Relaxed structures: Fm-3m LaP(100) on F-43m CdTe(100)

5 cells of LaP(100) on 4 of CdTe(100), with [031] along [01-1]; the film is strained by −3.5% and −3.5% in the plane and +0.5% along its normal. The learned potential PET-MAD placed the film on the substrate, for up to three pairs of terminations. DFT then relaxed up to 6 Å on each side of the interface, with the rest of the substrate held and the rest of the film rigid, and the same atoms of each slab alone.

The interface (28 Cd, 40 La, 40 P and 28 Te atoms), relaxed in r2SCAN+rVV10:
136
Lattice="0 9.2304 0 -9.2304 0 0 0 0 57.6" pbc="T T F"
Cd -6.926 2.304 6.699
Te -4.296 2.308 6.73
Te -0.323 2.311 6.735
Te -8.912 6.923 6.73
Te -4.938 6.926 6.735
Cd -2.311 6.919 6.699
Cd -4.615 0.003 8.414
Cd 0 0.001 8.411
Cd -4.615 4.616 8.411
Cd 0 4.618 8.414
Te -6.925 0.015 10.061
Te -6.922 4.602 10.061
Te -2.309 4.63 10.061
Te -2.307 9.217 10.061
Cd -6.923 2.308 11.686
Cd -2.308 2.308 11.686
Cd -6.923 6.923 11.686
Cd -2.308 6.923 11.686
Te -4.615 2.308 13.318
Te 0 2.308 13.318
Te -4.615 6.923 13.318
Te 0 6.923 13.318
Cd -4.615 0 14.95
Cd 0 0 14.95
Cd -4.615 4.615 14.95
Cd 0 4.615 14.95
Te -6.923 0 16.581
Te -2.308 0 16.581
Te -6.923 4.615 16.581
Te -2.308 4.615 16.581
Cd -6.923 2.308 18.213
Cd -2.308 2.308 18.213
Cd -6.923 6.923 18.213
Cd -2.308 6.923 18.213
Te -4.615 2.308 19.845
Te 0 2.308 19.845
Te -4.615 6.923 19.845
Te 0 6.923 19.845
Cd -4.615 0 21.476
Cd 0 0 21.476
Cd -4.615 4.615 21.476
Cd 0 4.615 21.476
Te -2.313 9.21 23.049
Te -2.296 4.524 23.068
Te -6.934 4.631 23.114
Te -6.92 0.044 23.163
Cd -2.442 6.87 24.59
Cd -2.144 2.227 24.736
Cd -6.808 2.372 24.831
Cd -7.129 6.942 24.769
Te -4.741 6.284 26.218
Te -0.269 7.428 26.344
Te -4.377 2.129 26.45
Te -9.132 2.455 26.477
Cd -1.042 4.905 27.216
Cd -4.002 8.72 27.25
La -2.808 1.978 29.634
La -4.691 5.642 29.603
P -1.862 4.756 29.663
La -0.883 7.53 29.727
La -6.551 0.137 29.828
La -8.283 3.747 29.795
P -7.397 6.556 29.827
P -3.706 8.439 29.773
P -0.055 1.018 29.949
P -5.578 2.88 29.909
P -2.795 1.975 32.742
P -4.616 5.67 32.738
P -6.474 0.113 32.782
La -0.038 1.042 32.84
La -5.545 2.898 32.816
P -8.343 3.811 32.797
La -1.87 4.736 32.772
La -7.399 6.571 32.796
P -0.954 7.486 32.779
La -3.708 8.426 32.797
La -6.484 0.118 35.854
P -0.022 1.041 35.854
La -2.792 1.964 35.854
P -5.561 2.887 35.854
La -8.33 3.81 35.854
P -1.869 4.733 35.854
La -4.638 5.656 35.854
P -7.407 6.579 35.854
La -0.946 7.502 35.854
P -3.715 8.426 35.854
P -6.484 0.118 38.895
La -0.022 1.041 38.895
P -2.792 1.964 38.895
La -5.561 2.887 38.895
P -8.33 3.81 38.895
La -1.869 4.733 38.895
P -4.638 5.656 38.895
La -7.407 6.579 38.895
P -0.946 7.502 38.895
La -3.715 8.426 38.895
La -6.484 0.118 41.936
P -0.022 1.041 41.936
La -2.792 1.964 41.936
P -5.561 2.887 41.936
La -8.33 3.81 41.936
P -1.869 4.733 41.936
La -4.638 5.656 41.936
P -7.407 6.579 41.936
La -0.946 7.502 41.936
P -3.715 8.426 41.936
P -6.484 0.118 44.977
La -0.022 1.041 44.977
P -2.792 1.964 44.977
La -5.561 2.887 44.977
P -8.33 3.81 44.977
La -1.869 4.733 44.977
P -4.638 5.656 44.977
La -7.407 6.579 44.977
P -0.946 7.502 44.977
La -3.715 8.426 44.977
La -6.482 0.122 47.969
P -0.023 1.045 48.007
La -2.789 1.968 47.969
P -5.561 2.891 48.007
La -8.328 3.814 47.969
P -1.869 4.737 48.007
La -4.636 5.66 47.969
P -7.407 6.583 48.007
La -0.943 7.506 47.969
P -3.715 8.429 48.007
La -0.018 1.047 50.94
La -5.556 2.893 50.94
La -1.864 4.739 50.94
La -7.402 6.586 50.94
La -3.71 8.432 50.94
P -6.478 0.125 50.996
P -2.786 1.971 50.996
P -8.324 3.817 50.996
P -4.632 5.663 50.996
P -0.94 7.509 50.996

The strained slab of Fm-3m LaP(100) alone (40 La and 40 P atoms), relaxed in r2SCAN+rVV10:
80
Lattice="0 9.2304 0 -9.2304 0 0 0 0 34.56" pbc="T T F"
La -6.489 0.106 6.659
P -0.028 1.029 6.65
La -2.797 1.952 6.659
P -5.566 2.875 6.65
La -8.335 3.798 6.659
P -1.874 4.721 6.65
La -4.643 5.644 6.659
P -7.413 6.567 6.65
La -0.951 7.49 6.659
P -3.72 8.413 6.65
P -6.49 0.106 9.645
P -2.797 1.952 9.645
P -8.336 3.798 9.645
P -4.644 5.644 9.645
P -0.951 7.49 9.645
La -0.028 1.029 9.659
La -5.567 2.875 9.659
La -1.874 4.721 9.659
La -7.413 6.567 9.659
La -3.72 8.413 9.659
La -6.49 0.105 12.719
P -0.029 1.028 12.719
La -2.798 1.951 12.719
P -5.567 2.874 12.719
La -8.336 3.797 12.719
P -1.875 4.72 12.719
La -4.644 5.643 12.719
P -7.413 6.566 12.719
La -0.952 7.489 12.719
P -3.721 8.412 12.719
P -6.49 0.105 15.76
La -0.029 1.028 15.76
P -2.798 1.951 15.76
La -5.567 2.874 15.76
P -8.336 3.797 15.76
La -1.875 4.72 15.76
P -4.644 5.643 15.76
La -7.413 6.566 15.76
P -0.952 7.489 15.76
La -3.721 8.412 15.76
La -6.49 0.105 18.8
P -0.029 1.028 18.8
La -2.798 1.951 18.8
P -5.567 2.874 18.8
La -8.336 3.797 18.8
P -1.875 4.72 18.8
La -4.644 5.643 18.8
P -7.413 6.566 18.8
La -0.952 7.489 18.8
P -3.721 8.412 18.8
P -6.49 0.105 21.841
La -0.029 1.028 21.841
P -2.798 1.951 21.841
La -5.567 2.874 21.841
P -8.336 3.797 21.841
La -1.875 4.72 21.841
P -4.644 5.643 21.841
La -7.413 6.566 21.841
P -0.952 7.489 21.841
La -3.721 8.412 21.841
La -6.488 0.109 24.834
La -2.796 1.955 24.834
La -8.334 3.801 24.834
La -4.642 5.647 24.834
La -0.95 7.493 24.834
P -0.029 1.032 24.871
P -5.567 2.878 24.871
P -1.875 4.724 24.871
P -7.413 6.57 24.871
P -3.721 8.416 24.871
La -0.024 1.034 27.805
La -5.562 2.88 27.805
La -1.87 4.727 27.805
La -7.408 6.573 27.805
La -3.716 8.419 27.805
P -6.484 0.112 27.861
P -2.792 1.958 27.861
P -8.33 3.804 27.861
P -4.638 5.65 27.861
P -0.946 7.496 27.861

The interface (28 Cd, 40 La, 40 P and 28 Te atoms), relaxed in r2SCAN+rVV10:
136
Lattice="0 9.2304 0 -9.2304 0 0 0 0 61.44" pbc="T T F"
Te -0.024 2.299 6.947
Te -4.64 6.915 6.947
Cd -9.229 0.595 9.018
Cd -9.217 4.02 9.008
Cd -4.614 5.21 9.018
Cd -4.602 8.635 9.008
Te -6.919 0.006 10.532
Te -2.306 0.007 10.543
Te -6.921 4.622 10.543
Te -2.304 4.622 10.532
Cd -6.899 2.311 12.187
Cd -2.329 2.32 12.189
Cd -6.945 6.935 12.189
Cd -2.283 6.926 12.187
Te -4.615 2.308 13.81
Te 0 2.308 13.81
Te -4.615 6.923 13.81
Te 0 6.923 13.81
Cd -4.615 0 15.441
Cd 0 0 15.441
Cd -4.615 4.615 15.441
Cd 0 4.615 15.441
Te -6.923 0 17.073
Te -2.308 0 17.073
Te -6.923 4.615 17.073
Te -2.308 4.615 17.073
Cd -6.923 2.308 18.705
Cd -2.308 2.308 18.705
Cd -6.923 6.923 18.705
Cd -2.308 6.923 18.705
Te -4.615 2.308 20.336
Te 0 2.308 20.336
Te -4.615 6.923 20.336
Te 0 6.923 20.336
Cd -4.615 0 21.968
Cd 0 0 21.968
Cd -4.615 4.615 21.968
Cd 0 4.615 21.968
Te -6.923 0 23.6
Te -2.308 0 23.6
Te -6.923 4.615 23.6
Te -2.308 4.615 23.6
Cd -6.848 2.327 25.231
Cd -2.271 2.285 25.233
Cd -6.993 6.902 25.232
Cd -2.35 6.944 25.232
Te -9.165 1.862 26.819
Te -4.68 7.36 26.827
Te -4.557 2.707 26.874
Te -0.06 6.521 26.869
Cd -0.658 4.043 28.331
Cd -3.944 5.184 28.342
Cd -5.23 0.525 28.464
Cd -8.625 8.703 28.46
Te -2.298 4.6 30.399
Te -6.926 9.214 30.514
La -7.826 1.841 33.307
La -4.126 3.675 33.31
P -6.907 4.604 33.29
La -0.459 5.532 33.309
La -5.988 7.366 33.308
P -5.038 0.917 33.361
P -1.344 2.741 33.393
P -3.24 6.466 33.396
P -8.776 8.289 33.362
La -2.292 9.218 33.388
P -7.825 1.835 36.336
P -4.14 3.679 36.329
La -6.907 4.603 36.329
P -0.443 5.528 36.328
P -5.988 7.372 36.336
La -5.066 0.91 36.355
La -1.367 2.762 36.361
La -3.216 6.445 36.362
La -8.747 8.297 36.355
P -2.291 9.219 36.351
P -5.061 0.911 39.412
La -7.83 1.834 39.412
P -1.368 2.757 39.412
La -4.138 3.681 39.412
P -6.907 4.604 39.412
La -0.445 5.527 39.412
P -3.215 6.45 39.412
La -5.984 7.373 39.412
P -8.753 8.296 39.412
La -2.292 9.219 39.412
La -5.061 0.911 42.453
P -7.83 1.834 42.453
La -1.368 2.757 42.453
P -4.138 3.681 42.453
La -6.907 4.604 42.453
P -0.445 5.527 42.453
La -3.215 6.45 42.453
P -5.984 7.373 42.453
La -8.753 8.296 42.453
P -2.292 9.219 42.453
P -5.061 0.911 45.494
La -7.83 1.834 45.494
P -1.368 2.757 45.494
La -4.138 3.681 45.494
P -6.907 4.604 45.494
La -0.445 5.527 45.494
P -3.215 6.45 45.494
La -5.984 7.373 45.494
P -8.753 8.296 45.494
La -2.292 9.219 45.494
La -5.061 0.911 48.535
P -7.83 1.834 48.535
La -1.368 2.757 48.535
P -4.138 3.681 48.535
La -6.907 4.604 48.535
P -0.445 5.527 48.535
La -3.215 6.45 48.535
P -5.984 7.373 48.535
La -8.753 8.296 48.535
P -2.292 9.219 48.535
La -7.828 1.838 51.527
La -4.136 3.684 51.527
La -0.443 5.53 51.527
La -5.982 7.376 51.527
La -2.289 9.222 51.527
P -5.061 0.915 51.565
P -1.369 2.761 51.565
P -6.907 4.607 51.565
P -3.215 6.454 51.565
P -8.753 8.3 51.565
La -5.056 0.918 54.498
La -1.363 2.764 54.498
La -6.902 4.61 54.498
La -3.21 6.456 54.498
La -8.748 8.302 54.498
P -7.824 1.841 54.554
P -4.132 3.687 54.554
P -0.44 5.533 54.554
P -5.978 7.379 54.554
P -2.286 9.225 54.554
